Relaxed structures: amorphous SiO2/HfO2 with an oxide layer of 50% Nb and 50% Pm

Each slab has the added oxide between SiO2 below and HfO2 above. Learned potentials melted, quenched and relaxed it. DFT then relaxed only its middle, for up to 12 steps.

A slab (Hf24Nb4O112Pm4Si24), relaxed in r2SCAN:
168
Lattice="10.5 0 0 0 10.5 0 0 0 30" pbc="T T F"
O 7.251 0.693 5.489
O 0.292 7.362 5.52
O 4.544 0.043 5.573
O 1.915 9.595 5.644
O 9.718 9.804 5.605
O 3.735 7.748 5.714
O 0.119 4.393 5.937
O 5.562 2.706 5.963
Si 5.759 1.071 6.126
Si 0.486 8.895 6.089
Si 3.477 9.357 6.095
Si 8.717 0.44 6.221
O 9.642 1.796 6.219
O 4.323 5.068 6.219
Si 0.344 5.976 6.416
Si 3.5 6.407 6.676
Si 5.507 4.121 6.835
Si 10.071 3.192 6.932
O 1.92 6.02 6.894
O 6.832 5.11 6.966
O 9.479 6.137 7.346
O 5.866 0.78 7.722
O 8.721 3.647 7.696
O 0.529 8.757 7.723
O 3.595 9.379 7.723
O 8.28 10.356 7.692
Si 8.234 5.179 7.833
O 0.654 3.058 8.148
O 4.152 6.838 8.103
O 6.113 8.684 8.109
O 5.189 3.599 8.343
Si 6.819 10.139 8.376
Si 4.563 8.34 8.527
O 0.574 0.648 8.719
Si 0.458 9.596 9.096
O 7.828 5.987 9.176
Si 0.521 2.102 9.442
Si 5.382 3.302 9.908
O 9.585 9.353 9.898
O 6.853 10.281 10.018
O 4.38 8.364 10.118
O 1.645 9.06 10.053
O 9.564 2.122 10.178
O 6.982 2.978 10.15
O 4.321 2.225 10.546
O 1.686 2.498 10.482
O 5.035 4.719 10.588
Si 8.372 6.019 10.699
Si 8.464 3.103 10.823
O 9.125 4.594 10.768
O 9.364 7.187 11.239
Si 2.938 1.981 11.4
Si 9.514 8.786 11.395
O 2.6 0.406 11.615
O 7.057 6.152 11.6
Si 1.911 9.46 11.6
Si 4.439 8.09 11.714
Si 6.773 10.109 11.656
Si 5.643 5.419 11.891
O 4.613 6.584 12.243
O 5.721 8.958 12.169
O 8.297 9.539 12.157
O 2.978 8.499 12.306
O 0.363 9.29 12.251
O 8.318 2.859 12.407
O 6.44 0.876 12.52
O 3.012 2.586 12.909
O 5.961 4.222 12.947
Si 7.428 3.726 13.459
O 8.202 5.064 13.899
O 0.961 1.357 14.055
Pm 9.664 0.128 14.325
Si 2.396 1.996 14.362
O 0.318 6.007 14.611
Pm 5.732 0.773 14.706
O 7.265 2.71 14.683
O 3.924 7.021 14.906
O 3.465 0.978 15.062
Nb 9.146 6.034 15.252
O 7.705 10.236 15.342
O 8.156 7.607 15.353
O 2.279 3.079 15.577
O 0.108 9.062 15.577
O 5.369 9.326 15.989
O 9.24 4.385 16.331
Pm 1.215 4.787 16.413
Nb 4.188 7.81 16.402
O 9.493 1.399 16.592
Hf 8.065 2.676 16.557
Hf 7.226 8.829 16.649
O 2.678 9.24 16.688
O 6.276 1.708 16.798
O 10.13 6.785 17.008
O 5.923 7.034 16.961
Nb 1.007 8.431 17.004
O 2.386 6.756 17.065
Pm 2.828 1.153 17.454
O 0.56 9.962 18.253
O 7.663 10.235 18.37
O 0.943 2.261 18.456
O 4.351 2.487 18.485
O 7.904 7.716 18.476
O 4.527 10.391 18.543
O 8.011 2.422 18.573
Hf 9.766 1.212 18.741
O 1.049 5.08 18.707
O 7.816 5.197 18.7
O 4.152 7.72 18.658
Hf 6.014 1.275 18.779
O 4.265 5.271 18.758
O 0.942 7.59 18.917
Hf 6.093 6.438 18.958
Hf 9.54 6.465 19.01
Nb 2.668 6.469 19.203
Hf 4.336 3.696 20.145
Hf 7.814 9.108 20.114
Hf 0.973 3.608 20.181
Hf 7.903 3.8 20.205
Hf 4.322 9.215 20.154
O 9.679 2.615 20.317
O 6.152 2.672 20.297
O 6.099 7.952 20.276
Hf 0.869 9.139 20.255
O 9.521 7.933 20.406
O 2.656 2.704 20.525
O 9.652 10.465 20.473
O 6.124 5.183 20.631
O 9.612 5.167 20.603
O 2.657 7.809 20.573
O 2.538 10.316 20.552
O 6.135 10.466 20.596
O 2.608 5.211 20.659
O 0.864 4.055 22.29
O 4.364 4.053 22.288
O 7.861 4.056 22.291
O 0.865 9.306 22.287
O 4.362 9.302 22.289
O 7.861 9.305 22.286
O 0.864 1.332 22.483
O 4.363 1.329 22.483
O 7.862 1.331 22.482
O 0.862 6.58 22.481
O 4.363 6.578 22.483
O 7.862 6.58 22.482
Hf 2.612 0.215 22.774
Hf 6.112 0.215 22.773
Hf 9.613 0.218 22.77
Hf 2.611 5.464 22.771
Hf 6.112 5.464 22.774
Hf 9.612 5.466 22.774
Hf 0.864 2.801 23.874
Hf 4.364 2.799 23.872
Hf 7.863 2.8 23.873
Hf 4.363 8.048 23.872
Hf 0.864 8.051 23.87
Hf 7.863 8.051 23.869
O 2.614 4.092 24.244
O 6.11 4.091 24.246
O 9.613 4.094 24.246
O 2.612 9.341 24.246
O 6.113 9.342 24.245
O 9.612 9.344 24.239
O 2.613 1.651 24.3
O 6.114 1.65 24.299
O 9.613 1.652 24.298
O 2.612 6.9 24.296
O 6.113 6.901 24.299
O 9.613 6.903 24.297

A slab (Hf24Nb4O112Pm4Si24), relaxed in r2SCAN:
168
Lattice="10.5 0 0 0 10.5 0 0 0 30" pbc="T T F"
O 6.674 5.241 5.401
O 9.338 4.465 5.541
O 5.724 2.921 5.645
O 8.583 6.984 5.63
O 5.652 0.36 5.774
O 0.932 2.723 5.917
O 3.814 4.537 5.856
O 0.122 8.522 5.872
O 7.84 9.416 5.868
Si 8.158 5.497 6.03
O 5.369 8.294 6.021
O 1.144 0.239 6.115
Si 5.435 4.437 6.099
O 3.397 1.702 6.208
O 3.029 6.829 6.237
Si 9.041 8.372 6.286
Si 5.002 1.686 6.391
Si 6.322 9.556 6.434
Si 0.051 3.935 6.495
Si 1.845 1.586 6.617
O 1.177 5.092 6.717
Si 1.333 9.261 6.719
Si 2.759 5.348 6.818
O 2.973 9.179 6.762
Si 4.019 7.942 6.852
O 5.596 4.886 7.661
O 8.157 5.403 7.658
O 5.412 1.902 7.936
O 9.838 3.473 7.89
O 8.956 8.503 7.908
O 6.14 9.698 8.052
O 1.737 1.59 8.237
O 4.577 7.365 8.289
O 0.969 8.95 8.275
O 3.217 5.222 8.401
Si 8.679 4.283 8.708
Si 4.744 5.787 8.714
Si 5.612 0.544 8.861
Si 9.995 9.21 8.921
O 9.903 0.354 8.97
O 7.448 3.324 9.166
O 4.135 0.163 9.345
Si 0.743 1.176 9.445
O 6.584 1.009 10.087
O 9.355 4.655 10.145
O 5.201 5.576 10.224
O 0.307 2.458 10.295
O 1.681 0.244 10.381
O 9.783 8.683 10.435
Si 7.074 2.5 10.499
Si 3.254 0.179 10.684
Si 9.767 3.374 11.089
O 5.942 3.275 11.354
O 8.401 2.501 11.464
O 3.617 9.337 11.459
O 3.677 1.464 11.584
Si 5.371 4.808 11.645
Si 9.859 8.834 12.073
O 3.927 4.375 12.319
O 10.388 3.805 12.471
O 0.344 7.575 12.555
O 6.234 5.597 12.686
O 8.293 8.761 12.657
O 0.01 10.158 12.659
O 3.153 7.482 13.049
Si 3.967 8.934 12.98
Nb 3.756 2.634 13.051
O 5.6 8.68 13.08
Si 1.59 7.14 13.504
Si 7.077 9.306 13.603
O 2.103 2.529 13.827
O 1.46 5.578 13.906
O 6.977 0.371 13.983
O 3.516 10.123 13.993
O 5.021 2.193 14.276
Nb 0.49 3.936 14.293
Pm 1.171 0.117 14.491
Pm 7.794 2.589 14.505
Pm 5.72 6.479 14.689
O 10.169 2.07 14.761
O 9.344 4.606 14.829
O 1.525 8.096 14.842
O 7.109 8.565 15.071
O 6.903 4.457 15.474
O 4.343 5.12 15.743
O 4.182 8.011 15.666
Pm 5.085 0.237 15.892
O 9.895 10.275 16.047
O 1.007 3.745 16.139
O 8.783 6.928 16.05
Si 2.636 7.907 16.113
O 1.665 1.253 16.537
Nb 8.46 5.259 16.642
Hf 8.479 9.036 16.582
O 8.62 2.799 16.708
Nb 0.011 1.81 16.892
O 5.884 2.277 16.911
O 2.036 6.619 16.889
O 2.319 9.312 16.874
Hf 5.34 4.241 17.093
O 7.092 10.44 17.07
Hf 1.532 4.905 17.646
O 6.85 5.632 17.556
O 3.325 4.011 18.021
O 9.939 5.187 17.995
Hf 7.506 1.724 18.073
O 4.395 0.264 18.445
O 9.348 0.803 18.381
O 8.627 8.199 18.367
O 0.43 2.812 18.492
O 3.712 7.774 18.737
Hf 2.861 9.565 18.757
O 8.079 3.658 19.199
O 5.41 4.077 19.325
O 1.35 10.394 19.701
O 1.514 4.76 19.762
O 6.823 1.463 19.919
Hf 10.058 4.107 19.908
Hf 3.469 4.013 20.017
Hf 8.046 7.822 20.125
Hf 10.13 0.5 20.236
O 6.516 6.408 20.192
O 6.374 9.01 20.151
Hf 5.219 0.487 20.31
Hf 4.834 7.573 20.295
Hf 6.914 4.497 20.507
O 8.882 5.709 20.748
O 3.937 2.175 20.762
O 3.917 5.8 20.836
O 3.862 9.383 20.788
O 9.135 9.376 20.832
O 9.565 2.352 20.85
O 0.006 0.573 22.441
O 5.255 0.565 22.437
O 0 4.082 22.438
O 5.249 4.068 22.432
O 0.008 7.587 22.449
O 5.256 7.563 22.44
O 2.725 0.571 22.633
O 7.975 0.572 22.637
O 2.72 4.071 22.625
O 7.972 4.077 22.631
O 2.726 7.574 22.636
O 7.978 7.576 22.644
Hf 3.836 2.322 22.914
Hf 9.085 2.326 22.918
Hf 3.84 5.82 22.915
Hf 9.09 5.826 22.928
Hf 3.841 9.322 22.92
Hf 9.094 9.326 22.932
Hf 1.252 0.575 24.026
Hf 6.501 0.57 24.025
Hf 1.252 4.075 24.021
Hf 6.497 4.07 24.02
Hf 1.258 7.576 24.031
Hf 6.503 7.569 24.028
O 2.395 2.325 24.443
O 5.2 2.321 24.39
O 7.643 2.323 24.443
O 10.451 2.334 24.392
O 2.402 5.821 24.442
O 5.205 5.814 24.393
O 10.459 5.83 24.401
O 2.401 9.326 24.449
O 5.206 9.318 24.398
O 10.457 9.334 24.412
O 7.647 5.819 24.452
O 7.647 9.323 24.454

A slab (Hf24Nb4O112Pm4Si24), relaxed in r2SCAN:
168
Lattice="10.5 0 0 0 10.5 0 0 0 29" pbc="T T F"
O 9.456 5.36 5.039
O 4.896 7.964 5.034
O 6.75 5.894 5.06
O 4.37 0.25 5.335
O 0.571 7.324 5.335
O 1.628 4.806 5.421
O 2.514 9.02 5.436
O 4.18 5.397 5.493
Si 5.356 6.507 5.654
O 6.089 2.103 5.801
O 3.513 2.834 5.78
Si 0.357 5.767 5.774
Si 4.083 9.208 5.759
O 0.042 10.028 5.789
Si 8.049 5.33 5.865
Si 1.043 8.726 5.995
Si 3.06 4.377 6.093
Si 4.574 1.642 6.153
O 7.927 3.803 6.374
O 8.487 1.21 6.571
Si 7.349 2.369 6.782
Si 9.803 0.37 6.993
O 8.207 6.273 7.186
O 5.62 6.753 7.236
O 4.476 9.098 7.34
O 0.142 5.611 7.395
O 1.114 8.47 7.588
O 0.369 1.413 7.698
O 2.906 4.525 7.717
O 4.504 1.344 7.758
O 9.441 9.755 8.122
Si 4.758 7.742 8.174
O 6.78 2.412 8.318
Si 9.351 6.058 8.3
O 3.315 7.041 8.34
Si 0.017 8.71 8.745
Si 5.527 1.614 8.977
Si 3.038 5.569 8.962
O 9.707 7.392 9.126
Si 0.599 1.827 9.282
O 2.197 1.881 9.497
O 10.26 3.196 9.463
O 8.74 5.139 9.477
O 5.565 8.086 9.516
O 6.079 0.229 9.654
O 1.583 5.448 9.721
O 4.713 2.538 10.024
O 0.841 9.206 10.013
O 4.083 5.399 10.156
Si 6.186 9.3 10.399
Si 9.346 4.05 10.479
O 10.492 1.041 10.587
Si 3.253 2.254 10.692
O 7.672 8.814 10.87
Si 1.617 4.83 11.209
O 8.182 3.394 11.376
O 2.501 3.504 11.436
O 2.892 8.402 11.479
Si 1.373 8.844 11.473
O 10.475 4.669 11.556
O 3.531 1.097 11.752
O 5.366 9.233 11.773
Pm 4.426 6.42 12.114
Si 0.089 0.741 12.18
O 0.219 7.944 12.188
O 2.005 5.937 12.33
O 6.146 4.931 12.372
O 1.41 10.226 12.405
Si 7.104 3.696 12.597
Nb 8.544 8.564 12.554
O 9.36 10.273 12.564
Hf 3.818 9.889 12.736
O 6.398 2.248 12.976
O 8.809 6.601 12.974
O 0.078 2.01 13.132
Nb 0.15 6.24 13.285
O 3.927 8.195 13.873
O 7.522 8.902 13.915
O 8.021 3.952 13.958
O 4.966 0.25 14.203
O 0.795 4.569 14.195
Si 5.532 1.756 14.261
O 4.263 2.779 14.397
O 4.31 5.544 14.414
Hf 9.774 3.201 14.554
O 0.207 7.007 14.884
Si 4.213 4.163 15.229
Hf 4.223 7.317 15.579
O 6.399 1.722 15.674
Pm 7.48 5.578 15.84
O 9.578 4.816 15.95
O 6.219 7.472 15.851
O 9.625 2.12 16.11
O 5.597 4.115 16.142
O 2.859 4.153 16.124
O 2.324 6.973 16.137
Hf 1.056 5.381 16.163
Pm 6.271 9.657 16.468
O 4.046 8.893 16.883
Nb 6.196 2.624 17.473
O 4.772 1.2 17.717
O 0.805 3.938 17.715
O 8.422 9.302 17.662
O 4.147 6.391 17.799
O 8.363 6.627 17.821
O 7.563 4.01 17.886
O 0.862 1.307 18.021
O 7.726 1.45 17.952
Pm 2.747 2.63 17.982
O 0.704 6.522 17.966
O 0.796 8.997 17.968
Hf 9.7 2.525 18.066
Hf 2.622 7.806 18.06
Nb 9.646 8.054 18.394
O 4.989 3.608 18.605
O 6.128 9.492 18.898
Hf 7.856 0.029 19.448
Hf 4.328 5.356 19.438
Hf 8.018 5.392 19.391
O 2.872 9.38 19.358
Hf 4.549 0.089 19.469
Hf 0.862 5.152 19.484
Hf 1.023 10.471 19.461
O 9.606 4.057 19.561
O 2.608 4.165 19.593
O 9.606 1.286 19.83
O 2.714 1.287 19.928
O 6.194 6.139 19.903
O 2.6 6.678 19.888
O 9.604 9.232 19.882
O 6.202 1.277 20.032
O 9.639 6.641 19.959
O 0.912 0.14 21.584
O 4.422 0.14 21.585
O 7.913 0.138 21.588
O 0.912 5.39 21.584
O 4.419 5.391 21.586
O 7.913 5.387 21.587
O 0.911 2.663 21.776
O 4.414 2.665 21.778
O 7.911 2.663 21.784
O 0.914 7.914 21.776
O 4.416 7.915 21.779
O 7.914 7.913 21.781
Hf 6.163 1.547 22.073
Hf 9.662 1.548 22.07
Hf 2.664 1.551 22.067
Hf 2.665 6.801 22.067
Hf 6.165 6.798 22.071
Hf 9.663 6.799 22.069
Hf 0.913 4.135 23.166
Hf 4.414 4.134 23.168
Hf 7.913 4.134 23.171
Hf 0.915 9.384 23.166
Hf 4.417 9.384 23.168
Hf 7.916 9.383 23.171
O 2.665 0.177 23.536
O 6.164 0.174 23.546
O 9.664 0.176 23.543
O 2.663 5.427 23.537
O 6.163 5.425 23.545
O 9.662 5.426 23.542
O 2.662 2.987 23.591
O 6.161 2.984 23.598
O 9.664 2.986 23.595
O 2.665 8.237 23.593
O 6.165 8.233 23.597
O 9.667 8.236 23.594

A slab (Hf24Nb4O112Pm4Si24), relaxed in r2SCAN:
168
Lattice="10.5 0 0 0 10.5 0 0 0 30" pbc="T T F"
O 3.771 7.743 5.461
O 9.585 5.311 5.565
O 9.933 0.17 5.739
O 9.465 2.635 5.688
O 1.26 6.575 5.739
O 5.697 9.625 5.742
O 1.648 9.165 5.839
O 7.476 1.032 6.102
O 9.752 8.157 6.118
O 6.062 6.858 6.233
Si 2.315 7.725 6.158
Si 5.131 8.196 6.248
Si 10.224 6.617 6.303
O 4.958 1.707 6.439
Si 9.016 1.282 6.456
Si 9.757 3.975 6.493
Si 0.182 9.459 6.455
Si 6.038 0.501 6.565
O 5.662 4.224 6.807
O 0.708 3.971 7.21
Si 4.71 3.021 7.377
O 3.136 3.356 7.405
Si 5.891 5.716 7.407
O 8.655 4.036 7.682
O 2.402 7.455 7.768
O 4.741 8.423 7.819
O 9.818 6.382 7.875
O 0.458 9.829 8.031
O 6.136 0.165 8.125
O 9.345 1.273 8.076
Si 1.774 3.389 8.275
O 4.539 5.926 8.298
O 7.151 5.95 8.396
Si 8.667 5.42 8.515
Si 3.788 7.325 8.575
O 1.317 1.88 8.706
Si 0.189 0.711 8.865
O 5.104 2.772 8.921
O 1.788 4.238 9.689
Si 6.2 10.431 9.759
O 9.185 4.972 9.944
O 3.628 7.662 10.157
O 4.658 10.032 10.262
O 10.371 0.585 10.399
Si 5.645 2.689 10.428
O 7.351 9.422 10.416
O 6.535 1.326 10.486
O 6.685 3.923 10.685
O 9.062 7.465 10.715
O 1.909 9.517 10.726
Si 3.484 9.103 10.893
Si 9.426 5.958 11.17
Si 1.644 4.592 11.278
O 4.443 2.672 11.464
Si 8.381 8.721 11.505
Si 0.613 10.198 11.516
O 0.473 5.721 11.587
O 3.044 5.163 11.81
Si 6.812 4.792 12.024
O 5.521 5.807 12.108
O 9.774 9.427 12.083
O 8.239 5.566 12.199
O 1.325 3.319 12.254
O 3.725 9.264 12.531
O 1.236 0.48 12.741
Si 4.113 5.613 12.924
O 7.618 8.272 12.87
Pm 3.395 1.482 12.962
O 6.801 3.853 13.343
O 3.322 6.907 13.583
Si 0.95 3.244 13.891
Si 3.298 8.505 13.941
O 5.239 1.076 14.211
O 10.005 2.558 14.183
O 4.43 4.586 14.182
O 2.076 2.28 14.544
O 5.829 6.645 14.55
O 1.858 8.857 14.537
O 8.121 0.307 14.57
O 0.87 4.695 14.599
Nb 7.975 7.499 14.637
Pm 10.447 0.265 14.719
O 8.071 5.567 14.946
O 9.7 7.989 14.898
Nb 6.246 4.707 14.984
O 4.391 8.771 15.131
Nb 6.697 1.181 15.262
Pm 1.241 6.711 15.545
O 7.032 3.066 15.816
O 7.054 8.231 16.067
Pm 9.43 3.707 16.164
Nb 5.178 7.408 16.242
O 10.198 1.345 16.669
O 3.473 6.576 16.684
O 6.164 5.639 16.751
O 10.191 5.792 16.784
O 6.238 0.417 16.879
O 5.316 7.699 18.239
O 8.424 2.216 18.432
O 8.432 4.789 18.396
O 1.397 7.415 18.414
O 1.499 10.202 18.395
O 1.522 2.23 18.531
O 1.48 4.887 18.506
O 8.534 10.18 18.51
Hf 10.253 0.867 18.62
O 4.894 1.949 18.597
O 8.444 7.328 18.616
Hf 6.892 0.904 18.727
O 4.885 5.019 18.713
Hf 3.082 1.015 18.838
Hf 3.096 5.992 18.772
Hf 6.793 5.968 18.772
Hf 10.165 6.083 18.752
Hf 1.465 8.746 19.914
O 3.472 9.821 19.875
Hf 8.467 3.459 20.038
Hf 8.531 8.753 19.997
O 6.557 9.838 19.993
Hf 1.397 3.526 20.07
Hf 4.949 3.478 20.051
Hf 5.042 8.551 20.088
O 10.284 9.841 20.193
O 3.16 4.537 20.339
O 6.732 4.565 20.27
O 10.163 4.635 20.253
O 10.186 2.072 20.419
O 3.259 7.296 20.381
O 3.142 2.014 20.531
O 6.743 2.059 20.475
O 6.657 7.256 20.499
O 10.26 7.373 20.471
O 1.457 3.201 22.146
O 4.962 3.2 22.14
O 8.461 3.201 22.143
O 1.462 8.451 22.156
O 4.964 8.452 22.156
O 8.465 8.455 22.157
O 1.461 0.674 22.343
O 4.961 0.672 22.342
O 1.463 5.926 22.344
O 4.963 5.926 22.339
O 8.462 5.928 22.344
O 8.461 0.673 22.35
Hf 3.211 1.79 22.626
Hf 6.711 1.788 22.628
Hf 10.21 1.791 22.632
Hf 3.213 7.043 22.637
Hf 6.712 7.043 22.636
Hf 10.213 7.044 22.638
Hf 1.461 4.454 23.73
Hf 4.961 4.453 23.724
Hf 8.46 4.452 23.728
Hf 1.461 9.708 23.739
Hf 4.961 9.707 23.739
Hf 8.461 9.705 23.743
O 3.212 3.161 24.095
O 6.71 3.159 24.097
O 10.208 3.161 24.103
O 3.211 8.413 24.11
O 6.713 8.411 24.112
O 10.214 8.413 24.113
O 3.211 0.357 24.16
O 6.708 0.354 24.164
O 10.212 0.356 24.164
O 3.213 5.601 24.157
O 6.709 5.6 24.157
O 10.211 5.601 24.158

A slab (Hf24Nb4O112Pm4Si24), relaxed in r2SCAN:
168
Lattice="10.5 0 0 0 10.5 0 0 0 30" pbc="T T F"
O 0.125 0.099 5.436
O 0.422 7.996 5.494
O 2.744 9.601 5.643
O 8.546 9.056 5.74
O 8.246 1.367 5.861
Si 1.164 9.407 5.902
O 7.656 3.997 6.045
O 8.871 6.288 6.003
Si 9.131 0.048 6.143
Si 9.46 7.758 6.224
O 4.395 0.877 6.593
O 6.388 6.367 6.58
O 4.925 8.612 6.658
Si 7.702 5.45 6.779
Si 3.871 9.848 6.828
Si 7.792 2.586 6.85
O 3.899 6.18 7.3
Si 5.206 7.167 7.341
O 3.931 3.467 7.404
O 6.352 2.299 7.504
O 1.158 9.436 7.514
Si 4.771 2.083 7.636
O 9.299 10.493 7.772
O 9.624 7.905 7.859
O 8.867 2.793 8.061
Si 3.706 4.853 8.236
Si 10.282 9.322 8.32
O 7.91 5.144 8.385
O 3.472 9.816 8.416
O 2.251 5.004 8.935
O 5.641 7.363 8.906
O 4.45 1.598 9.149
Si 8.786 3.986 9.172
O 10.284 4.42 9.5
O 4.832 4.973 9.465
Si 4.088 0.111 9.671
O 0.635 6.897 9.662
Si 1.018 5.356 9.919
O 10.377 9.317 9.943
Si 5.37 6.374 10.131
O 5.47 9.958 10.209
O 8.1 3.414 10.511
O 2.963 0.148 10.817
Si 0.008 7.917 10.754
O 6.715 6.303 11.039
O 4.154 6.973 11.051
O 7.543 0.871 11.16
O 9.099 7.334 11.327
O 1.204 5.249 11.539
Si 6.435 10.235 11.476
Si 7.866 2.365 11.713
O 3.463 2.552 11.829
O 1.033 1.587 11.947
O 7.058 8.818 11.912
Si 2.604 1.242 11.958
Si 7.626 7.306 11.97
O 1.028 7.874 12.008
O 5.486 0.303 12.667
O 6.719 2.918 12.689
Si 1.189 6.395 12.738
Si 4.023 7.1 12.659
O 9.162 2.32 12.753
Pm 4.667 3.746 13.188
O 5.181 6.107 13.213
O 4.146 8.6 13.166
Si 0.088 1.634 13.252
O 2.74 6.349 13.259
O 2.943 0.429 13.415
O 7.587 6.801 13.542
Si 4.378 10.139 13.614
O 10.462 0.171 13.861
O 0.21 6.254 13.946
Si 6.334 6.177 14.443
O 0.788 2.494 14.474
O 7.793 0.416 14.593
Pm 7.769 2.814 14.817
O 6.362 4.622 14.797
O 4.316 2.747 15.079
O 4.762 10.203 15.161
O 9.553 4.165 15.381
Pm 1.45 0.099 15.52
O 5.578 7.165 15.459
O 9.941 9.027 15.938
Pm 9.973 6.598 16.013
Nb 8.586 10.312 16.065
O 9.639 1.502 16.274
Nb 0.201 3.194 16.372
O 2.75 8.833 16.448
O 7.932 5.787 16.546
Hf 4.993 8.732 16.462
O 6.716 1.89 16.706
O 1.905 2.075 16.712
O 7.04 9.271 16.712
O 1.188 4.956 16.759
Hf 4.833 2.639 16.883
O 4 1.164 18.002
O 9.129 3.37 18.098
O 0.944 7.064 18.147
O 3.607 3.818 18.176
O 6.252 3.832 18.234
O 8.888 0.025 18.279
O 1.399 0.073 18.293
O 3.398 6.775 18.33
O 6.17 7.295 18.254
Hf 7.388 5.643 18.375
O 8.772 7.316 18.415
Hf 2.303 8.66 18.418
O 4.415 9.152 18.354
Nb 2.038 5.388 18.525
O 1.169 3.483 18.628
Nb 2.184 1.823 18.672
Hf 7.399 2.032 18.681
O 6.504 0.235 18.791
Hf 7.388 8.926 18.811
Hf 10.134 0.011 19.871
Hf 4.829 0.171 19.852
Hf 10.035 3.564 19.906
Hf 4.83 3.901 19.907
Hf 10.064 7.15 19.892
Hf 4.778 7.325 19.862
O 0.704 8.811 19.93
O 0.693 5.405 19.957
O 0.681 1.727 20.079
O 5.847 2.125 20.065
O 5.871 5.576 20.075
O 8.652 5.281 20.151
O 3.301 1.806 20.293
O 8.65 1.941 20.321
O 3.233 5.247 20.309
O 3.278 8.864 20.35
O 5.995 8.872 20.351
O 8.71 8.916 20.392
O 4.478 0.126 21.978
O 9.731 0.127 21.99
O 4.479 3.632 21.983
O 9.73 3.629 21.991
O 4.478 7.125 21.98
O 9.731 7.124 21.99
O 1.952 0.125 22.176
O 7.203 0.127 22.18
O 1.949 3.629 22.17
O 7.204 3.627 22.18
O 1.948 7.123 22.176
O 7.202 7.127 22.183
Hf 3.068 1.878 22.458
Hf 8.321 1.877 22.471
Hf 3.069 5.377 22.463
Hf 8.32 5.379 22.474
Hf 3.066 8.875 22.46
Hf 8.319 8.877 22.472
Hf 0.486 0.125 23.571
Hf 5.729 0.125 23.564
Hf 0.486 3.626 23.572
Hf 5.732 3.627 23.568
Hf 0.484 7.124 23.574
Hf 5.728 7.126 23.569
O 4.436 1.878 23.932
O 9.69 1.877 23.945
O 4.434 5.385 23.941
O 4.435 8.878 23.933
O 9.691 8.878 23.943
O 1.633 1.879 23.987
O 6.877 1.877 23.992
O 1.633 5.372 23.994
O 6.876 5.375 23.996
O 9.688 5.382 23.951
O 1.634 8.873 23.993
O 6.877 8.877 23.996
